Relaxed structures: F-43m ZnSe(110) on Pnma YScO3(100)

2 cells of ZnSe(110) on 1 of YScO3(100), with [001] along [001]; the film is strained by −1.2% and −4.0% in the plane and +2.4% along its normal. The learned potential PET-MAD placed the film on the substrate, for up to three pairs of terminations. DFT then relaxed up to 6 Å on each side of the interface, with the rest of the substrate held and the rest of the film rigid, and the same atoms of each slab alone.

The interface (42 O, 14 Sc, 20 Se, 14 Y and 20 Zn atoms), relaxed in r2SCAN+rVV10:
110
Lattice="5.4169 0 0 0 7.8883 0 0 0 53.76" pbc="T T F"
O 3.432 0.138 7.299
O 3.432 3.809 7.298
O 0.574 1.974 7.746
Y 2.796 5.918 7.972
Sc 5.248 0.116 8.156
Sc 5.247 3.831 8.155
Y 2.654 1.975 8.31
O 4.911 5.918 8.309
O 1.573 4.487 9.254
O 1.574 7.346 9.254
O 4.4 0.506 9.903
O 4.399 3.435 9.902
O 1.989 1.973 10.577
Y 0.148 5.917 10.57
Sc 2.673 0.02 10.939
Sc 2.672 3.925 10.94
O 3.386 5.917 11.186
Y 5.303 1.973 11.33
O 1.044 4.484 12.085
O 1.046 7.349 12.085
O 3.734 0.532 12.696
O 3.734 3.413 12.696
Y 2.606 5.916 13.434
O 0.702 1.972 13.472
Sc 0 0 13.798
Sc 0 3.944 13.798
O 4.715 5.916 14.124
Y 2.811 1.972 14.161
O 1.683 4.476 14.899
O 1.683 7.357 14.899
O 4.392 0.532 15.553
O 4.392 3.413 15.553
O 2.006 1.972 16.329
Y 0.102 5.916 16.291
Sc 2.708 0 16.655
Sc 2.708 3.944 16.655
Y 5.314 1.972 17.019
O 3.41 5.916 16.981
O 1.025 4.476 17.757
O 1.025 7.357 17.757
O 3.734 0.532 18.411
O 3.734 3.413 18.411
Y 2.606 5.916 19.149
O 0.702 1.972 19.186
Sc 0 0 19.512
Sc 0 3.944 19.512
O 4.715 5.916 19.838
Y 2.811 1.972 19.876
O 1.683 4.476 20.614
O 1.683 7.357 20.614
O 4.388 0.535 21.24
O 4.389 3.41 21.242
Y 0.094 5.915 22.049
O 2.03 1.972 22.083
Sc 2.727 3.95 22.337
Sc 2.727 7.879 22.336
O 3.364 5.915 22.636
Y 5.295 1.971 22.725
O 1.062 4.429 23.463
O 1.061 7.401 23.459
O 3.804 0.522 24.071
O 3.803 3.42 24.074
Y 2.671 5.909 24.848
O 0.561 1.969 24.876
O 4.821 5.915 25.095
Sc 0.069 4.019 25.2
Sc 0.069 7.809 25.196
Y 2.64 1.967 25.324
O 1.901 4.139 26.118
O 1.901 7.674 26.115
Se 4.123 1.945 27.746
Zn 2.676 4.063 27.93
Zn 2.683 7.72 27.924
Se 4.236 5.885 27.977
Zn 5.352 1.934 29.909
Se 1.339 3.897 29.94
Se 1.342 7.863 29.936
Zn 5.358 5.88 30.067
Se 4.067 1.933 31.976
Zn 2.649 3.882 31.991
Zn 2.647 7.872 31.99
Se 4.012 5.878 32.052
Zn 5.37 1.932 34.045
Se 1.341 3.904 34.045
Zn 5.37 5.876 34.045
Se 1.341 7.848 34.045
Se 4.05 1.932 36.088
Zn 2.662 3.904 36.088
Se 4.05 5.876 36.088
Zn 2.662 7.848 36.088
Zn 5.37 1.932 38.13
Se 1.341 3.904 38.13
Zn 5.37 5.876 38.13
Se 1.341 7.848 38.13
Se 4.05 1.932 40.173
Zn 2.662 3.904 40.173
Se 4.05 5.876 40.173
Zn 2.662 7.848 40.173
Zn 5.385 1.938 42.184
Se 1.363 3.909 42.236
Zn 5.385 5.882 42.184
Se 1.363 7.853 42.236
Se 4.043 1.941 44.215
Se 4.043 5.885 44.215
Zn 2.638 3.913 44.348
Zn 2.638 7.857 44.348
Zn 0.364 1.941 45.834
Zn 0.364 5.885 45.834
Se 1.486 3.913 46.484
Se 1.486 7.857 46.484

The strained slab of F-43m ZnSe(110) alone (20 Se and 20 Zn atoms), relaxed in r2SCAN+rVV10:
40
Lattice="5.4169 0 0 0 7.8883 0 0 0 32" pbc="T T F"
Se 4.196 1.931 6.624
Se 4.196 5.875 6.624
Zn 3.074 3.903 7.274
Zn 3.074 7.847 7.275
Zn 5.347 1.93 8.761
Zn 5.347 5.874 8.761
Se 1.336 3.902 8.895
Se 1.336 7.845 8.895
Se 4.071 1.926 10.874
Zn 2.677 3.899 10.926
Se 4.071 5.87 10.874
Zn 2.677 7.843 10.926
Zn 5.369 1.921 12.937
Se 1.34 3.893 12.937
Zn 5.369 5.865 12.937
Se 1.34 7.837 12.937
Se 4.049 1.921 14.98
Zn 2.66 3.893 14.98
Se 4.049 5.865 14.98
Zn 2.66 7.837 14.98
Zn 5.369 1.921 17.022
Se 1.34 3.893 17.022
Zn 5.369 5.865 17.022
Se 1.34 7.837 17.022
Se 4.049 1.921 19.065
Zn 2.66 3.893 19.065
Se 4.049 5.865 19.065
Zn 2.66 7.837 19.065
Zn 5.384 1.927 21.075
Se 1.361 3.898 21.128
Zn 5.384 5.871 21.075
Se 1.361 7.842 21.128
Se 4.042 1.93 23.107
Se 4.042 5.874 23.107
Zn 2.637 3.902 23.24
Zn 2.637 7.846 23.24
Zn 0.363 1.93 24.726
Zn 0.363 5.874 24.726
Se 1.485 3.902 25.376
Se 1.485 7.846 25.376
